Relaxed surfaces of AgIrO3 (Fd-3m)

Miller indices refer to the conventional cell with roughly a = 10.1 Å. A slab's termination, or an adsorbate's site, needn't be the most stable one. Unless it was free, the lattice is the bulk crystal's, which may come from another functional.

A (110) slab (16 Ag, 16 Ir and 48 O atoms, net moment 2.7 μB), relaxed in r2SCAN with the first 40 atoms held:
80
Lattice="7.108 0 0 0 10.0966 0 0 0 27.1749" pbc="T T F"
Ag 1.777 2.524 5.865
Ag 5.331 2.524 5.859
O 7.105 1.423 6.02
O 3.557 3.625 6.02
O 0.001 7.115 6.553
Ir 1.777 7.572 6.592
Ir 5.331 7.572 6.585
O 3.553 8.03 6.553
O 2.142 5.794 6.83
O 4.961 5.801 6.825
O 5.701 9.344 6.825
O 1.412 9.351 6.83
Ag 3.549 0.575 7.185
Ag 0.005 4.474 7.185
Ir 7.105 0.241 7.634
Ir 3.557 4.807 7.634
O 1.523 1.221 8.199
O 5.568 1.202 8.205
O 2.031 3.827 8.199
O 5.094 3.846 8.205
O 3.554 1.761 9.508
Ir 1.777 2.524 9.512
Ir 5.331 2.524 9.504
O 0 3.287 9.508
O 3.554 5.811 9.508
Ag 1.777 7.572 9.506
Ag 5.331 7.572 9.51
O 0 9.334 9.508
O 1.445 1.262 10.953
O 5.663 1.262 10.953
O 2.109 3.786 10.953
O 4.999 3.786 10.953
Ir 0.004 0 11.285
Ag 3.556 0 11.285
Ir 3.55 5.048 11.285
Ag 7.106 5.048 11.285
O 2.109 6.31 11.617
O 4.999 6.31 11.617
O 1.445 8.835 11.617
O 5.663 8.835 11.617
O 7.105 0.771 13.052
Ag 1.777 2.524 13.064
Ag 5.331 2.524 13.057
O 3.557 4.278 13.052
O 7.106 6.809 13.07
Ir 1.777 7.572 13.059
Ir 5.331 7.572 13.062
O 3.556 8.336 13.07
O 2.104 6.297 14.48
O 4.998 6.297 14.487
O 1.45 8.848 14.48
O 5.664 8.848 14.487
Ag 3.554 0.025 14.845
Ir 7.107 0.02 14.814
Ag 0 5.023 14.845
Ir 3.555 5.028 14.814
O 1.447 1.273 15.17
O 5.649 1.277 15.164
O 2.107 3.775 15.17
O 5.013 3.772 15.164
O 3.55 1.775 16.528
O 0.004 3.273 16.528
Ir 1.777 2.524 16.646
Ir 5.331 2.524 16.639
O 3.535 5.921 16.566
Ag 1.777 7.572 16.602
Ag 5.331 7.572 16.606
O 0.018 9.224 16.566
O 5.796 1.229 17.928
O 4.866 3.82 17.928
O 1.317 1.244 17.962
O 2.237 3.805 17.962
Ir 3.549 5.118 18.292
Ir 0.005 10.027 18.292
Ag 7.105 6.313 18.611
Ag 3.557 8.832 18.611
O 2.16 6.233 18.816
O 4.941 6.24 18.807
O 1.394 8.912 18.816
O 5.72 8.905 18.807
